Relaxed structures from a DFT study of Co substituting for Al at the (101)[010] symmetric tilt grain boundary in θ-CuAl2

They can include metastable forms and reference structures, such as a clean host or a free molecule. Learned potentials proposed many of the starting structures, and made any amorphous part.

A periodic cell (Al111CoCu56, net moment 1.3 μB), relaxed in r2SCAN with the first 28 atoms held:
168
Lattice="9.0021 -3.8423 0 6.0014 7.6847 0 0 0 26.5595" pbc="T T T"
Cu 6.043 -1.487 0
Al 4.078 0.1 0
Al 10.079 0.101 0
Al 1.006 0.968 0
Al 7.007 0.969 0
Cu 3.042 2.355 0
Cu 9.043 2.356 0
Al 7.079 3.943 0
Al 13.08 3.943 0
Al 4.006 4.811 0
Al 10.007 4.811 0
Cu 6.042 6.198 0
Al 8.067 -1.391 1.569
Al 5.066 2.451 1.569
Al 11.068 2.452 1.569
Al 8.067 6.294 1.569
Cu 8.968 -3.787 1.955
Cu 5.968 0.055 1.955
Cu 11.969 0.055 1.955
Cu 8.968 3.897 1.955
Cu 8.968 -3.787 24.604
Cu 5.968 0.055 24.604
Cu 11.969 0.055 24.604
Cu 8.968 3.897 24.604
Al 8.067 -1.391 24.991
Al 5.066 2.451 24.991
Al 11.068 2.452 24.991
Al 8.067 6.294 24.991
Al 2.102 1.589 2.365
Al 8.099 1.592 2.369
Al 5.106 5.429 2.367
Al 11.1 5.435 2.37
Al 3.971 0.088 3.519
Al 9.972 0.086 3.498
Al 6.971 3.923 3.514
Al 12.971 3.93 3.501
Cu 9.006 -2.25 3.81
Cu 6.001 1.589 3.824
Cu 12.01 1.592 3.814
Cu 9.002 5.443 3.815
Al 6.96 -0.755 4.184
Al 3.964 3.086 4.184
Al 9.967 3.097 4.172
Al 6.961 6.933 4.182
Al 2.047 1.597 5.378
Al 8.063 1.596 5.357
Al 5.061 5.425 5.375
Al 11.052 5.443 5.373
Cu 9.013 -0.75 5.69
Cu 3.003 -0.741 5.713
Cu 6.012 3.074 5.719
Cu 12.025 3.089 5.696
Al 8.048 -3.073 6.038
Al 11.078 0.74 6.034
Al 8.048 4.601 6.04
Al 5.099 0.707 6.079
Al 9.978 3.109 7.209
Al 3.977 3.081 7.26
Al 6.951 6.944 7.252
Al 7.046 -0.736 7.372
Cu 9.065 0.785 7.537
Cu 3.006 0.753 7.596
Cu 6.014 4.578 7.599
Cu 12.02 4.594 7.568
Al 3.958 -1.608 7.912
Al 9.941 -1.553 7.936
Al 7.006 2.206 7.922
Al 12.965 2.245 7.917
Al 8.035 -3.035 9.13
Al 5.092 0.713 9.122
Al 11.036 0.723 9.127
Al 8.05 4.576 9.114
Cu 9.06 2.248 9.426
Cu 5.962 -1.641 9.483
Cu 3.028 2.226 9.479
Cu 5.997 6.085 9.471
Co 8.132 -0.186 9.694
Al 2.028 -0.079 9.797
Al 5.114 3.683 9.821
Al 11.045 3.735 9.766
Al 7.033 2.051 10.846
Al 3.885 -1.626 10.917
Al 9.808 -1.536 10.867
Al 12.912 2.204 10.909
Cu 6.055 -0.129 11.324
Cu 3.05 3.744 11.323
Cu 9.034 3.745 11.32
Cu 6.042 7.615 11.329
Al 6.955 -2.457 11.693
Al 3.948 1.346 11.71
Al 9.857 1.306 11.668
Al 6.924 5.215 11.712
Al 7.917 -0.135 13.224
Cu 8.952 -2.393 13.288
Al 5.005 -1.018 13.275
Al 10.985 -1.017 13.253
Al 1.915 -0.136 13.285
Cu 5.943 1.439 13.277
Cu 11.933 1.452 13.254
Al 7.926 2.884 13.257
Al 13.963 2.867 13.273
Al 4.912 3.708 13.284
Al 10.909 3.702 13.281
Cu 8.954 5.293 13.273
Al 6.92 -2.492 14.848
Al 3.924 1.35 14.843
Al 9.902 1.346 14.816
Al 6.918 5.2 14.844
Cu 6.026 -0.091 15.238
Cu 9.021 3.745 15.223
Cu 3.017 3.754 15.218
Cu 6.02 7.594 15.239
Al 3.895 -1.627 15.64
Al 9.896 -1.619 15.635
Al 6.894 2.217 15.639
Al 12.895 2.216 15.64
Al 2.029 -0.112 16.779
Al 8.031 -0.118 16.783
Al 5.028 3.728 16.774
Al 11.03 3.728 16.776
Cu 5.995 -1.622 17.092
Cu 2.994 2.223 17.084
Cu 8.997 2.22 17.082
Cu 5.995 6.064 17.091
Al 11.037 0.728 17.44
Al 8.039 4.566 17.448
Al 8.037 -3.116 17.457
Al 5.035 0.726 17.454
Al 3.95 -1.62 18.648
Al 9.955 -1.614 18.645
Al 6.954 2.224 18.644
Al 12.952 2.223 18.65
Cu 2.993 0.729 18.975
Cu 8.998 0.731 18.974
Cu 5.998 4.571 18.973
Cu 11.996 4.57 18.978
Al 6.949 -0.769 19.319
Al 3.951 3.072 19.313
Al 9.949 3.074 19.316
Al 6.947 6.916 19.32
Al 8.038 -3.11 20.516
Al 5.038 0.731 20.512
Al 11.042 0.732 20.512
Al 8.041 4.573 20.514
Cu 2.99 -0.768 20.857
Cu 8.995 -0.767 20.856
Cu 5.993 3.074 20.855
Cu 11.993 3.074 20.859
Al 2.038 1.581 21.186
Al 8.038 1.581 21.183
Al 5.038 5.42 21.185
Al 11.037 5.422 21.187
Al 6.953 -0.765 22.382
Al 3.954 3.077 22.383
Al 9.954 3.078 22.382
Al 6.952 6.92 22.382
Cu 8.996 -2.26 22.743
Cu 5.996 1.582 22.742
Cu 11.996 1.581 22.744
Cu 8.994 5.425 22.745
Al 3.961 0.075 23.052
Al 9.963 0.074 23.055
Al 6.961 3.916 23.051
Al 12.963 3.916 23.056
Al 2.097 1.584 24.193
Al 8.098 1.585 24.192
Al 5.098 5.426 24.191
Al 11.099 5.427 24.191

A periodic cell (Al111CoCu56, net moment 0.9 μB), relaxed in r2SCAN with the first 28 atoms held:
168
Lattice="9.0021 -3.8423 0 6.0014 7.6847 0 0 0 26.5595" pbc="T T T"
Cu 6.043 -1.487 0
Al 4.078 0.1 0
Al 10.079 0.101 0
Al 1.006 0.968 0
Al 7.007 0.969 0
Cu 3.042 2.355 0
Cu 9.043 2.356 0
Al 7.079 3.943 0
Al 13.08 3.943 0
Al 4.006 4.811 0
Al 10.007 4.811 0
Cu 6.042 6.198 0
Al 8.067 -1.391 1.569
Al 5.066 2.451 1.569
Al 11.068 2.452 1.569
Al 8.067 6.294 1.569
Cu 8.968 -3.787 1.955
Cu 5.968 0.055 1.955
Cu 11.969 0.055 1.955
Cu 8.968 3.897 1.955
Cu 8.968 -3.787 24.604
Cu 5.968 0.055 24.604
Cu 11.969 0.055 24.604
Cu 8.968 3.897 24.604
Al 8.067 -1.391 24.991
Al 5.066 2.451 24.991
Al 11.068 2.452 24.991
Al 8.067 6.294 24.991
Al 2.101 1.587 2.371
Al 8.101 1.589 2.371
Al 5.101 5.43 2.37
Al 11.1 5.431 2.373
Al 3.967 0.082 3.518
Al 9.97 0.08 3.513
Al 6.969 3.922 3.514
Al 12.972 3.922 3.513
Cu 9.004 -2.253 3.816
Cu 6.001 1.588 3.821
Cu 12.002 1.588 3.816
Cu 9 5.434 3.82
Al 6.959 -0.76 4.18
Al 3.956 3.082 4.182
Al 9.956 3.086 4.18
Al 6.958 6.928 4.185
Al 2.048 1.591 5.384
Al 8.049 1.584 5.373
Al 5.05 5.429 5.376
Al 11.048 5.434 5.372
Cu 3.001 -0.752 5.719
Cu 9.009 -0.762 5.708
Cu 6.001 3.083 5.713
Cu 12.002 3.079 5.705
Al 8.053 -3.102 6.046
Al 8.052 4.587 6.048
Al 5.051 0.744 6.061
Al 11.063 0.733 6.054
Al 6.965 -0.756 7.238
Al 9.963 3.083 7.247
Al 6.96 6.937 7.25
Al 3.967 3.087 7.28
Cu 9.023 0.745 7.579
Cu 3.008 0.759 7.612
Cu 6.013 4.582 7.595
Cu 12.011 4.582 7.579
Al 3.962 -1.6 7.918
Al 9.978 -1.591 7.949
Al 6.975 2.232 7.918
Al 12.972 2.24 7.913
Al 8.067 -3.089 9.107
Al 5.05 0.748 9.133
Al 11.074 0.741 9.144
Al 8.059 4.583 9.109
Cu 6.006 -1.604 9.455
Cu 9.02 2.221 9.481
Cu 3.008 2.252 9.532
Cu 6.013 6.083 9.469
Al 8.081 -0.156 9.759
Al 2.029 -0.069 9.8
Al 5.039 3.747 9.823
Al 11.042 3.752 9.783
Al 3.911 -1.597 10.915
Al 6.931 2.207 10.907
Al 12.919 2.234 10.921
Al 10.001 -1.562 11.167
Cu 6.06 -0.084 11.323
Cu 9.033 3.776 11.333
Cu 6.034 7.628 11.313
Cu 3.054 3.769 11.433
Al 6.904 -2.501 11.688
Al 9.948 1.431 11.716
Al 6.946 5.257 11.7
Al 3.898 1.371 11.785
Cu 8.893 -2.424 13.282
Al 5.038 -1.009 13.284
Co 10.286 -0.324 13.28
Al 1.916 -0.068 13.291
Al 7.917 -0.135 13.29
Cu 5.969 1.451 13.284
Cu 11.994 1.541 13.282
Al 14.024 2.867 13.281
Al 7.839 3.038 13.282
Al 4.9 3.725 13.291
Al 10.901 3.765 13.292
Cu 8.958 5.354 13.285
Al 3.904 1.367 14.791
Al 6.907 -2.503 14.882
Al 9.948 1.425 14.852
Al 6.94 5.249 14.866
Cu 3.049 3.771 15.134
Cu 6.059 -0.084 15.248
Cu 9.032 3.775 15.235
Cu 6.03 7.627 15.253
Al 9.998 -1.56 15.396
Al 3.908 -1.594 15.649
Al 12.919 2.237 15.639
Al 6.929 2.21 15.658
Al 5.037 3.748 16.735
Al 8.083 -0.161 16.804
Al 2.028 -0.066 16.757
Al 11.042 3.751 16.78
Cu 3.006 2.253 17.032
Cu 6.004 -1.604 17.113
Cu 9.018 2.22 17.084
Cu 6.011 6.083 17.094
Al 5.045 0.748 17.434
Al 11.067 0.738 17.421
Al 8.062 -3.09 17.459
Al 8.055 4.58 17.456
Al 3.962 -1.6 18.649
Al 9.977 -1.591 18.616
Al 6.974 2.234 18.648
Al 12.971 2.239 18.652
Cu 3.004 0.758 18.947
Cu 9.019 0.744 18.985
Cu 6.01 4.582 18.966
Cu 12.009 4.579 18.985
Al 6.967 -0.757 19.327
Al 3.969 3.086 19.282
Al 9.96 3.085 19.319
Al 6.961 6.936 19.31
Al 8.05 -3.102 20.517
Al 5.046 0.746 20.498
Al 11.061 0.733 20.508
Al 8.047 4.588 20.513
Cu 2.999 -0.749 20.844
Cu 6 3.084 20.849
Cu 9.008 -0.761 20.857
Cu 12 3.079 20.86
Al 2.045 1.591 21.174
Al 8.045 1.586 21.187
Al 5.047 5.427 21.185
Al 11.043 5.433 21.189
Al 6.961 -0.758 22.382
Al 3.96 3.085 22.379
Al 9.958 3.086 22.384
Al 6.96 6.928 22.376
Cu 9.004 -2.254 22.746
Cu 6 1.588 22.739
Cu 12.001 1.586 22.744
Cu 8.999 5.434 22.742
Al 3.966 0.082 23.044
Al 6.967 3.923 23.049
Al 9.967 0.08 23.054
Al 12.97 3.92 23.053
Al 2.101 1.586 24.193
Al 8.099 1.588 24.19
Al 5.101 5.426 24.192
Al 11.101 5.427 24.189

A slab (Al111CoCu56, net moment 1.4 μB), relaxed in r2SCAN with the first 28 atoms held:
168
Lattice="9.0021 -3.8423 0 6.0014 7.6847 0 0 0 38.04" pbc="T T F"
Cu 5.957 0.001 16.125
Cu 11.958 0.001 16.125
Cu 8.958 3.843 16.125
Cu 14.96 3.843 16.125
Al 8.061 -1.443 16.526
Al 5.061 2.399 16.526
Al 11.062 2.399 16.526
Al 8.061 6.241 16.526
Cu 6.03 -1.553 18.077
Al 4.078 0.04 18.078
Al 10.079 0.041 18.078
Al 1.004 0.894 18.084
Al 7.005 0.895 18.084
Cu 3.03 2.289 18.077
Cu 9.031 2.29 18.077
Al 7.079 3.883 18.078
Al 13.08 3.883 18.078
Al 4.005 4.737 18.084
Al 10.006 4.737 18.084
Cu 6.03 6.132 18.077
Al 8.042 -1.456 19.645
Al 5.041 2.386 19.645
Al 11.043 2.386 19.645
Al 8.042 6.228 19.645
Cu 5.951 -0.002 20.035
Cu 11.953 -0.001 20.035
Cu 8.952 3.841 20.035
Cu 14.954 3.84 20.035
Al 7.317 -2.096 6.495
Al 4.314 1.745 6.497
Al 10.317 1.745 6.497
Al 7.315 5.588 6.496
Cu 5.97 -0.025 6.761
Cu 11.972 -0.025 6.76
Cu 8.971 3.817 6.762
Cu 14.972 3.818 6.76
Al 3.992 -1.568 7.145
Al 9.995 -1.567 7.142
Al 6.992 2.275 7.146
Al 12.995 2.275 7.144
Al 2.01 -0.077 8.303
Al 8.013 -0.079 8.304
Al 5.011 3.765 8.303
Al 11.013 3.764 8.304
Cu 5.998 -1.619 8.652
Cu 2.997 2.224 8.652
Cu 8.998 2.223 8.652
Cu 5.998 6.066 8.653
Al 8.017 -3.143 9.005
Al 5.015 0.7 9.006
Al 11.017 0.7 9.006
Al 8.016 4.542 9.006
Al 3.956 -1.642 10.179
Al 9.957 -1.642 10.178
Al 6.956 2.2 10.178
Al 12.958 2.201 10.178
Cu 2.98 0.692 10.528
Cu 8.981 0.692 10.528
Cu 5.981 4.535 10.528
Cu 11.982 4.535 10.528
Al 6.946 -0.802 10.855
Al 3.945 3.04 10.854
Al 9.947 3.04 10.854
Al 6.945 6.883 10.854
Al 8.028 -3.155 12.045
Al 5.026 0.688 12.044
Al 11.029 0.687 12.044
Al 8.028 4.53 12.044
Cu 2.983 -0.811 12.396
Cu 8.985 -0.811 12.396
Cu 5.984 3.032 12.395
Cu 11.985 3.032 12.396
Al 2.025 1.539 12.72
Al 8.026 1.538 12.72
Al 5.026 5.381 12.72
Al 11.027 5.381 12.72
Al 6.94 -0.813 13.909
Al 3.939 3.029 13.909
Al 9.941 3.029 13.909
Al 6.939 6.871 13.909
Cu 8.982 -2.309 14.27
Cu 5.981 1.534 14.269
Cu 11.983 1.533 14.269
Cu 8.982 5.376 14.27
Al 3.947 0.023 14.591
Al 9.95 0.021 14.591
Al 6.949 3.865 14.59
Al 12.951 3.863 14.59
Al 2.081 1.533 15.72
Al 8.082 1.533 15.719
Al 5.082 5.375 15.719
Al 11.085 5.375 15.719
Al 5.075 5.378 20.449
Al 2.071 1.536 20.451
Al 8.084 1.529 20.451
Al 11.082 5.375 20.452
Al 3.944 0.024 21.564
Al 9.944 0.023 21.586
Al 6.942 3.869 21.565
Al 12.948 3.868 21.583
Cu 8.978 -2.313 21.906
Cu 5.981 1.532 21.886
Cu 11.98 1.533 21.899
Cu 8.981 5.371 21.89
Al 3.933 3.025 22.249
Al 9.942 3.027 22.25
Al 6.942 6.873 22.247
Al 6.941 -0.814 22.253
Al 2.03 1.529 23.441
Al 8.034 1.529 23.424
Al 5.03 5.376 23.43
Al 11.038 5.372 23.439
Cu 2.986 -0.821 23.76
Cu 8.985 -0.829 23.798
Cu 5.983 3.027 23.759
Cu 11.986 3.027 23.786
Al 8.043 -3.168 24.14
Al 5.032 0.676 24.098
Al 11.021 0.686 24.125
Al 8.033 4.522 24.113
Al 6.926 -0.801 25.318
Al 3.948 3.022 25.279
Al 9.936 3.033 25.308
Al 6.959 6.849 25.31
Cu 2.983 0.67 25.62
Cu 8.963 0.688 25.635
Cu 5.976 4.525 25.621
Cu 11.997 4.527 25.652
Al 3.931 -1.662 25.976
Al 9.952 -1.664 26.027
Al 6.937 2.18 25.97
Al 12.933 2.179 25.996
Al 5.027 0.69 27.147
Al 8.043 -3.125 27.227
Al 10.989 0.666 27.17
Al 8.013 4.536 27.155
Cu 5.958 -1.653 27.503
Cu 3.032 2.196 27.451
Cu 8.964 2.18 27.492
Cu 5.97 6.007 27.491
Al 5.04 3.658 27.829
Al 10.979 3.7 27.843
Al 8.068 -0.224 27.9
Al 1.92 -0.055 27.863
Co 9.864 -1.732 28.715
Al 3.88 -1.628 29
Al 6.967 2.131 29.033
Al 12.905 2.15 28.978
Cu 2.962 3.694 29.305
Cu 5.92 -0.145 29.361
Cu 8.933 3.708 29.355
Cu 5.883 7.492 29.389
Al 6.883 -2.469 29.719
Al 9.875 1.339 29.699
Al 3.907 1.398 29.685
Al 6.92 5.246 29.715
Al 1.904 -0.026 30.821
Al 7.926 -0.153 30.875
Al 10.902 3.703 30.868
Al 4.941 3.753 30.859
Cu 8.85 -2.458 31.219
Al 10.615 -0.87 31.212
Cu 5.97 1.45 31.246
Cu 11.9 1.378 31.202
Cu 8.963 5.314 31.242
Al 4.585 -0.584 31.518
Al 13.551 3.143 31.501
Al 7.598 3.256 31.518

A slab (Al111CoCu56, net moment 1.2 μB), relaxed in r2SCAN with the first 28 atoms held:
168
Lattice="9.0021 -3.8423 0 6.0014 7.6847 0 0 0 38.04" pbc="T T F"
Cu 5.957 0.001 16.125
Cu 11.958 0.001 16.125
Cu 8.958 3.843 16.125
Cu 14.96 3.843 16.125
Al 8.061 -1.443 16.526
Al 5.061 2.399 16.526
Al 11.062 2.399 16.526
Al 8.061 6.241 16.526
Cu 6.03 -1.553 18.077
Al 4.078 0.04 18.078
Al 10.079 0.041 18.078
Al 1.004 0.894 18.084
Al 7.005 0.895 18.084
Cu 3.03 2.289 18.077
Cu 9.031 2.29 18.077
Al 7.079 3.883 18.078
Al 13.08 3.883 18.078
Al 4.005 4.737 18.084
Al 10.006 4.737 18.084
Cu 6.03 6.132 18.077
Al 8.042 -1.456 19.645
Al 5.041 2.386 19.645
Al 11.043 2.386 19.645
Al 8.042 6.228 19.645
Cu 5.951 -0.002 20.035
Cu 11.953 -0.001 20.035
Cu 8.952 3.841 20.035
Cu 14.954 3.84 20.035
Al 7.604 -1.884 6.515
Al 4.252 1.654 6.534
Al 10.238 1.701 6.5
Al 7.287 5.555 6.514
Cu 14.885 3.736 6.733
Cu 11.856 -0.123 6.803
Cu 5.975 -0.031 6.792
Cu 8.963 3.817 6.775
Al 12.944 2.153 7.144
Al 6.988 2.27 7.132
Al 3.945 -1.54 7.18
Co 9.736 -1.677 7.763
Al 1.907 -0.002 8.268
Al 8.03 -0.033 8.343
Al 5.004 3.715 8.315
Al 11.025 3.756 8.257
Cu 5.985 -1.63 8.629
Cu 3.033 2.193 8.674
Cu 8.985 2.254 8.686
Cu 5.969 6.02 8.656
Al 8.052 -3.152 8.96
Al 10.948 0.639 8.975
Al 5.043 0.689 9.048
Al 8.001 4.546 9.019
Al 3.949 -1.653 10.181
Al 9.973 -1.665 10.207
Al 6.958 2.199 10.196
Al 12.933 2.153 10.152
Cu 2.985 0.666 10.54
Cu 5.977 4.519 10.547
Cu 12.015 4.524 10.486
Cu 8.978 0.714 10.565
Al 9.964 3.056 10.848
Al 6.965 6.844 10.846
Al 6.928 -0.796 10.86
Al 3.955 3.013 10.863
Al 8.046 -3.168 12.027
Al 11.033 0.682 12.034
Al 5.026 0.679 12.062
Al 8.032 4.523 12.053
Cu 2.99 -0.822 12.411
Cu 8.985 -0.823 12.389
Cu 5.984 3.025 12.414
Cu 12 3.029 12.376
Al 2.039 1.53 12.73
Al 8.028 1.538 12.741
Al 5.027 5.376 12.717
Al 11.033 5.367 12.699
Al 6.943 -0.818 13.909
Al 3.938 3.027 13.916
Al 9.951 3.031 13.904
Al 6.946 6.866 13.912
Cu 8.986 -2.315 14.265
Cu 5.985 1.533 14.281
Cu 11.983 1.534 14.262
Cu 8.991 5.371 14.277
Al 3.95 0.017 14.602
Al 9.952 0.018 14.585
Al 6.951 3.864 14.599
Al 12.953 3.864 14.579
Al 2.083 1.534 15.72
Al 8.093 1.527 15.723
Al 5.08 5.378 15.716
Al 11.093 5.37 15.72
Al 2.077 1.535 20.451
Al 8.078 1.535 20.453
Al 5.078 5.376 20.451
Al 11.08 5.376 20.451
Al 3.945 0.029 21.577
Al 9.947 0.03 21.577
Al 6.945 3.871 21.577
Al 12.947 3.871 21.578
Cu 8.98 -2.307 21.893
Cu 5.98 1.534 21.894
Cu 11.982 1.534 21.894
Cu 8.98 5.377 21.893
Al 6.94 -0.812 22.25
Al 3.941 3.031 22.248
Al 9.943 3.032 22.249
Al 6.94 6.874 22.25
Al 2.032 1.534 23.434
Al 8.034 1.534 23.434
Al 5.033 5.375 23.435
Al 11.034 5.376 23.435
Cu 2.985 -0.813 23.776
Cu 8.987 -0.812 23.776
Cu 5.986 3.03 23.776
Cu 11.988 3.03 23.776
Al 8.035 -3.155 24.123
Al 5.034 0.687 24.122
Al 11.036 0.686 24.123
Al 8.035 4.529 24.122
Al 6.949 -0.807 25.313
Al 3.949 3.036 25.313
Al 9.95 3.036 25.313
Al 6.949 6.878 25.313
Cu 2.987 0.692 25.639
Cu 8.989 0.692 25.64
Cu 5.988 4.534 25.64
Cu 11.99 4.534 25.64
Al 3.951 -1.651 25.988
Al 9.953 -1.651 25.987
Al 6.953 2.191 25.988
Al 12.954 2.191 25.988
Al 8.041 -3.145 27.168
Al 5.04 0.698 27.168
Al 11.042 0.698 27.168
Al 8.041 4.54 27.168
Cu 6.002 -1.654 27.509
Cu 3.002 2.189 27.509
Cu 9.003 2.188 27.509
Cu 6.002 6.031 27.509
Al 8.035 -0.153 27.85
Al 2.034 -0.153 27.85
Al 5.034 3.689 27.851
Al 11.036 3.689 27.851
Al 3.974 -1.652 29.034
Al 9.977 -1.653 29.035
Al 6.976 2.19 29.035
Al 12.977 2.19 29.035
Cu 5.991 -0.123 29.374
Cu 2.989 3.719 29.374
Cu 8.991 3.719 29.374
Cu 5.991 7.561 29.373
Al 6.974 -2.428 29.734
Al 3.973 1.414 29.734
Al 9.975 1.415 29.734
Al 6.973 5.256 29.734
Al 1.994 -0.079 30.887
Al 7.995 -0.078 30.888
Al 4.994 3.764 30.888
Al 10.997 3.764 30.888
Cu 9.019 -2.377 31.269
Cu 6.017 1.465 31.269
Cu 12.019 1.466 31.27
Cu 9.018 5.308 31.269
Al 4.674 -0.603 31.534
Al 10.674 -0.599 31.535
Al 7.673 3.241 31.535
Al 13.677 3.241 31.534

A slab (Al111CoCu56, net moment 1.1 μB), relaxed in r2SCAN with the first 28 atoms held:
168
Lattice="9.0021 -3.8423 0 6.0014 7.6847 0 0 0 38.04" pbc="T T F"
Cu 5.957 0.001 16.125
Cu 11.958 0.001 16.125
Cu 8.958 3.843 16.125
Cu 14.96 3.843 16.125
Al 8.061 -1.443 16.526
Al 5.061 2.399 16.526
Al 11.062 2.399 16.526
Al 8.061 6.241 16.526
Cu 6.03 -1.553 18.077
Al 4.078 0.04 18.078
Al 10.079 0.041 18.078
Al 1.004 0.894 18.084
Al 7.005 0.895 18.084
Cu 3.03 2.289 18.077
Cu 9.031 2.29 18.077
Al 7.079 3.883 18.078
Al 13.08 3.883 18.078
Al 4.005 4.737 18.084
Al 10.006 4.737 18.084
Cu 6.03 6.132 18.077
Al 8.042 -1.456 19.645
Al 5.041 2.386 19.645
Al 11.043 2.386 19.645
Al 8.042 6.228 19.645
Cu 5.951 -0.002 20.035
Cu 11.953 -0.001 20.035
Cu 8.952 3.841 20.035
Cu 14.954 3.84 20.035
Al 4.582 2.027 6.321
Al 7.51 5.817 6.446
Al 7.283 -2.108 6.482
Co 2.771 0.501 6.529
Al 10.345 1.81 6.474
Cu 0.036 0.022 6.709
Cu 5.969 0.011 6.696
Cu 11.972 0.006 6.719
Cu 8.986 3.87 6.761
Al 10.018 -1.573 7.061
Al 4.05 -1.538 7.095
Al 7.086 2.281 7.114
Al 13.033 2.33 7.087
Al 8.031 -0.085 8.264
Al 4.992 3.799 8.311
Al 11.036 3.787 8.279
Cu 6.002 -1.591 8.639
Al 1.923 -0.121 8.564
Cu 3.008 2.204 8.605
Cu 9.017 2.235 8.64
Cu 5.986 6.064 8.626
Al 4.959 0.701 8.906
Al 8.024 -3.126 8.981
Al 11.015 0.68 8.971
Al 8.008 4.558 8.969
Al 6.941 2.179 10.147
Al 3.966 -1.642 10.184
Al 9.972 -1.64 10.181
Al 12.954 2.199 10.157
Cu 8.988 0.696 10.508
Cu 5.989 4.53 10.514
Cu 11.987 4.54 10.512
Cu 3.003 0.71 10.578
Al 6.956 -0.793 10.833
Al 3.951 3.029 10.824
Al 9.956 3.046 10.833
Al 6.905 6.858 10.946
Al 8.017 -3.137 12.043
Al 11.042 0.681 12.025
Al 8.035 4.519 12.043
Al 5.042 0.675 12.055
Cu 2.99 -0.82 12.411
Cu 8.989 -0.806 12.385
Cu 5.986 3.021 12.379
Cu 11.988 3.029 12.383
Al 2.025 1.54 12.739
Al 8.033 1.538 12.709
Al 5.026 5.373 12.712
Al 11.033 5.372 12.723
Al 6.943 -0.811 13.905
Al 3.946 3.028 13.913
Al 9.946 3.028 13.907
Al 6.939 6.865 13.923
Cu 8.983 -2.304 14.272
Cu 5.987 1.533 14.266
Cu 11.987 1.532 14.261
Cu 8.987 5.37 14.276
Al 3.954 0.021 14.597
Al 9.956 0.022 14.581
Al 6.951 3.864 14.583
Al 12.955 3.863 14.583
Al 2.084 1.534 15.719
Al 8.086 1.533 15.716
Al 5.084 5.372 15.717
Al 11.088 5.373 15.721
Al 8.082 1.534 20.448
Al 5.079 5.374 20.448
Al 11.08 5.377 20.446
Al 2.078 1.535 20.451
Al 3.945 0.03 21.576
Al 9.946 0.027 21.575
Al 6.947 3.872 21.572
Al 12.945 3.873 21.57
Cu 8.981 -2.305 21.893
Cu 5.983 1.533 21.892
Cu 11.981 1.533 21.891
Cu 8.982 5.379 21.892
Al 6.945 -0.812 22.247
Al 3.941 3.03 22.245
Al 9.944 3.034 22.249
Al 6.945 6.879 22.251
Al 2.032 1.54 23.436
Al 8.038 1.532 23.435
Al 5.034 5.374 23.421
Al 11.035 5.382 23.425
Cu 2.988 -0.806 23.775
Cu 8.986 -0.812 23.78
Cu 5.989 3.025 23.768
Cu 11.987 3.031 23.767
Al 8.03 -3.153 24.116
Al 5.031 0.692 24.122
Al 11.035 0.686 24.121
Al 8.035 4.529 24.112
Al 6.943 -0.806 25.311
Al 3.944 3.033 25.311
Al 9.945 3.031 25.303
Al 6.954 6.874 25.283
Cu 2.986 0.704 25.646
Cu 5.987 4.526 25.62
Cu 11.979 4.536 25.625
Cu 8.989 0.682 25.653
Al 9.953 -1.654 25.994
Al 3.95 -1.647 25.98
Al 6.947 2.182 25.987
Al 12.95 2.184 25.967
Al 8.031 -3.147 27.155
Al 5.023 0.702 27.178
Al 11.05 0.692 27.173
Al 8.039 4.527 27.152
Cu 5.994 -1.651 27.498
Cu 2.986 2.194 27.534
Cu 9.011 2.173 27.509
Cu 6.02 6.033 27.46
Al 2.018 -0.143 27.831
Al 5.046 3.689 27.826
Al 11.029 3.694 27.841
Al 8.067 -0.196 27.881
Al 12.991 2.214 28.943
Al 3.954 -1.651 29.018
Al 6.979 2.17 29.023
Al 10.04 -1.613 29.225
Cu 8.994 3.704 29.348
Cu 5.987 7.553 29.331
Cu 5.966 -0.125 29.359
Cu 3.025 3.742 29.37
Al 6.938 -2.469 29.712
Al 6.992 5.246 29.692
Al 9.975 1.348 29.752
Al 3.929 1.425 29.787
Al 5.047 3.766 30.82
Al 1.967 -0.13 30.864
Al 7.988 -0.138 30.881
Al 10.976 3.747 30.906
Cu 12.069 1.522 31.148
Cu 8.912 -2.43 31.251
Cu 6.026 1.443 31.258
Cu 9.022 5.282 31.257
Al 4.682 -0.636 31.524
Al 7.712 3.198 31.509
Al 13.757 3.156 31.529
